Relaxed surfaces of OS8Ba21Se6F12 (P-31m)

Miller indices refer to the conventional cell with roughly a = 7.8 Å, c = 25.9 Å. A slab's termination, or an adsorbate's site, needn't be the most stable one. Unless it was free, the lattice is the bulk crystal's, which may come from another functional.

A (2-1-14) slab (63 Ba, 36 F, 3 O, 24 S and 18 Se atoms), relaxed in RPBE:
144
Lattice="13.7601 0 0 0 30.7437 0 0 0 25.4059" pbc="T T F"
F 0 8.919 8.15
F 4.586 8.92 8.151
F 9.174 8.92 8.151
Se 0 5.097 8.527
Se 4.582 5.101 8.529
Se 9.178 5.101 8.529
Ba 2.293 7.535 8.593
Ba 6.88 7.535 8.594
Ba 11.467 7.535 8.593
Ba 2.29 2.737 8.771
Ba 6.88 2.74 8.776
Ba 11.47 2.737 8.771
F 2.291 12.677 8.861
F 6.88 12.673 8.858
F 11.469 12.677 8.861
S 0 0.343 8.985
S 4.587 0.459 9.012
S 9.173 0.459 9.012
Ba 6.88 28.893 9.22
Ba 2.436 29.018 9.251
Ba 11.324 29.018 9.251
Ba 0 11.278 9.442
Ba 4.584 11.277 9.443
Ba 9.176 11.277 9.443
S 4.558 26.706 9.379
S 9.202 26.706 9.379
Ba 2.054 24.509 9.581
Ba 11.706 24.509 9.581
S 0 22.059 9.654
S 4.62 22.101 9.727
S 9.14 22.101 9.727
Se 0 17.45 9.845
Se 4.584 17.43 9.808
Se 9.176 17.43 9.808
Ba 2.295 19.915 9.82
Ba 6.88 19.877 9.754
Ba 11.465 19.915 9.82
O 0 25.972 9.918
Ba 6.88 24.394 9.965
F 2.293 9.818 10.068
F 6.88 9.818 10.069
F 11.467 9.818 10.068
Ba 6.88 15.043 10.1
Ba 2.288 15.054 10.11
Ba 11.472 15.054 10.11
F 0 13.598 10.832
F 4.585 13.598 10.831
F 9.176 13.598 10.831
F 2.291 6.925 11.214
F 6.88 6.925 11.214
F 11.469 6.925 11.214
Ba 0 5.43 11.859
Ba 4.583 5.433 11.859
Ba 9.177 5.433 11.859
Se 2.29 3.055 12.003
Se 6.88 3.069 12.013
Se 11.47 3.055 12.003
F 0 10.677 12.078
F 4.585 10.677 12.079
F 9.175 10.677 12.079
Ba 0 0.644 12.238
Ba 4.602 0.667 12.273
Ba 9.158 0.667 12.273
Ba 0 26.782 12.334
S 2.319 29.136 12.345
S 11.441 29.136 12.345
S 6.88 29.137 12.394
Ba 4.638 26.795 12.57
Ba 9.122 26.795 12.57
Ba 2.292 9.213 12.703
Ba 6.88 9.213 12.703
Ba 11.468 9.213 12.703
S 2.36 24.585 12.703
O 6.88 24.585 12.703
S 11.4 24.585 12.703
Ba 4.638 22.375 12.836
Ba 9.122 22.375 12.836
S 6.88 20.033 13.012
Ba 4.602 17.759 13.133
Ba 9.158 17.759 13.133
S 2.319 20.034 13.061
S 11.441 20.034 13.061
Ba 0 22.388 13.072
Ba 0 17.783 13.168
F 0 7.749 13.328
F 4.585 7.75 13.327
F 9.175 7.75 13.327
Se 2.29 15.372 13.403
Se 6.88 15.358 13.393
Se 11.47 15.372 13.403
Ba 0 12.997 13.547
Ba 4.583 12.994 13.547
Ba 9.177 12.994 13.547
F 2.291 11.501 14.192
F 6.88 11.501 14.192
F 11.469 11.501 14.192
F 0 4.828 14.574
F 4.585 4.828 14.575
F 9.176 4.828 14.575
Ba 2.288 3.372 15.296
Ba 6.88 3.383 15.306
Ba 11.472 3.372 15.296
F 2.293 8.608 15.338
F 6.88 8.608 15.337
F 11.467 8.608 15.338
Ba 6.88 24.776 15.441
O 0 23.198 15.488
Se 0 0.977 15.561
Se 4.584 0.996 15.598
Se 9.176 0.996 15.598
Ba 2.295 29.255 15.586
Ba 11.465 29.255 15.586
S 4.62 27.069 15.679
S 9.14 27.069 15.679
Ba 6.88 29.293 15.652
Ba 2.054 24.661 15.825
Ba 11.706 24.661 15.825
S 0 27.111 15.752
Ba 0 7.149 15.963
Ba 4.584 7.149 15.963
Ba 9.176 7.149 15.963
S 4.558 22.464 16.027
S 9.202 22.464 16.027
Ba 2.436 20.152 16.155
Ba 11.324 20.152 16.155
Ba 6.88 20.277 16.186
S 4.587 17.967 16.394
S 9.173 17.967 16.394
S 0 18.083 16.421
F 2.291 5.75 16.545
F 11.469 5.75 16.545
F 6.88 5.754 16.548
Ba 2.29 15.689 16.635
Ba 6.88 15.687 16.63
Ba 11.47 15.689 16.635
Ba 2.293 10.891 16.813
Ba 6.88 10.891 16.812
Ba 11.467 10.891 16.813
Se 0 13.329 16.879
Se 4.582 13.326 16.876
Se 9.178 13.326 16.876
F 0 9.507 17.256
F 4.586 9.507 17.255
F 9.174 9.507 17.255

A (2-1-14) slab with H added as an adsorbate (63 Ba, 36 F, 1 H, 3 O, 24 S and 18 Se atoms, net moment 1 μB), relaxed in RPBE with the first 96 atoms held:
145
Lattice="13.7601 0 0 0 30.7437 0 0 0 25.4059" pbc="T T F"
F 0 8.919 6.9
F 4.586 8.92 6.901
F 9.174 8.92 6.901
Se 0 5.097 7.277
Se 4.582 5.101 7.279
Se 9.178 5.101 7.279
Ba 2.293 7.535 7.343
Ba 6.88 7.535 7.344
Ba 11.467 7.535 7.343
Ba 2.29 2.737 7.521
Ba 6.88 2.74 7.526
Ba 11.47 2.737 7.521
F 2.291 12.677 7.611
F 6.88 12.673 7.608
F 11.469 12.677 7.611
S 0 0.343 7.735
S 4.587 0.459 7.762
S 9.173 0.459 7.762
Ba 6.88 28.893 7.97
Ba 2.436 29.018 8.001
Ba 11.324 29.018 8.001
S 4.558 26.706 8.129
S 9.202 26.706 8.129
Ba 0 11.278 8.192
Ba 4.584 11.277 8.193
Ba 9.176 11.277 8.193
Ba 2.054 24.509 8.331
Ba 11.706 24.509 8.331
S 0 22.059 8.404
Ba 6.88 19.877 8.504
S 4.62 22.101 8.477
S 9.14 22.101 8.477
Se 0 17.45 8.595
Se 4.584 17.43 8.558
Se 9.176 17.43 8.558
Ba 2.295 19.915 8.57
Ba 11.465 19.915 8.57
Ba 6.88 24.394 8.715
O 0 25.972 8.668
F 2.293 9.818 8.818
F 6.88 9.818 8.819
F 11.467 9.818 8.818
Ba 6.88 15.043 8.85
Ba 2.288 15.054 8.86
Ba 11.472 15.054 8.86
F 0 13.598 9.582
F 4.585 13.598 9.581
F 9.176 13.598 9.581
F 2.291 6.925 9.964
F 6.88 6.925 9.964
F 11.469 6.925 9.964
Ba 0 5.43 10.609
Ba 4.583 5.433 10.609
Ba 9.177 5.433 10.609
Se 2.29 3.055 10.753
Se 6.88 3.069 10.763
Se 11.47 3.055 10.753
F 0 10.677 10.828
F 4.585 10.677 10.829
F 9.175 10.677 10.829
Ba 0 0.644 10.988
Ba 4.602 0.667 11.023
Ba 9.158 0.667 11.023
Ba 0 26.782 11.084
S 2.319 29.136 11.095
S 6.88 29.137 11.144
S 11.441 29.136 11.095
Ba 4.638 26.795 11.32
Ba 9.122 26.795 11.32
Ba 2.292 9.213 11.453
Ba 6.88 9.213 11.453
Ba 11.468 9.213 11.453
S 2.36 24.585 11.453
O 6.88 24.585 11.453
S 11.4 24.585 11.453
Ba 4.638 22.375 11.586
Ba 9.122 22.375 11.586
S 2.319 20.034 11.811
S 6.88 20.033 11.762
S 11.441 20.034 11.811
Ba 0 22.388 11.822
Ba 0 17.783 11.918
Ba 4.602 17.759 11.883
Ba 9.158 17.759 11.883
F 0 7.749 12.078
F 4.585 7.75 12.077
F 9.175 7.75 12.077
Se 6.88 15.358 12.143
Se 2.29 15.372 12.153
Se 11.47 15.372 12.153
Ba 0 12.997 12.297
Ba 4.583 12.994 12.297
Ba 9.177 12.994 12.297
F 2.291 11.501 12.942
F 6.88 11.501 12.942
F 11.469 11.501 12.942
F 0 4.82 13.325
F 4.585 4.819 13.326
F 9.175 4.819 13.326
Ba 2.292 3.389 14.044
Ba 11.468 3.39 14.044
Ba 6.88 3.395 14.055
F 2.294 8.6 14.085
F 6.88 8.6 14.084
F 11.466 8.6 14.085
Ba 6.88 24.741 14.18
Se 0 0.988 14.311
Se 4.587 0.99 14.348
Se 9.173 0.99 14.348
O -0.001 23.255 14.305
Ba 2.28 29.301 14.332
Ba 11.48 29.302 14.332
S 4.598 27.071 14.44
S 9.161 27.071 14.44
Ba 6.88 29.313 14.405
S 0 27.117 14.482
Ba 0 7.157 14.715
Ba 4.585 7.158 14.715
Ba 9.175 7.158 14.715
S 4.569 22.515 14.747
S 9.19 22.515 14.746
Ba 2.258 24.827 14.654
Ba 11.503 24.828 14.653
Ba 6.881 20.266 14.937
Ba 2.429 20.117 15.009
Ba 11.333 20.117 15.008
S 0 17.988 15.114
H 0.001 22.712 15.128
S 4.607 17.957 15.16
S 9.153 17.957 15.16
F 2.292 5.745 15.292
F 6.88 5.748 15.295
F 11.468 5.745 15.292
Ba 2.283 15.677 15.386
Ba 6.88 15.677 15.392
Ba 11.477 15.678 15.386
Ba 2.293 10.892 15.566
Ba 6.88 10.894 15.564
Ba 11.467 10.892 15.566
Se 0 13.306 15.629
Se 4.583 13.307 15.625
Se 9.177 13.307 15.625
F 0 9.492 16.008
F 4.587 9.492 16.007
F 9.173 9.492 16.007
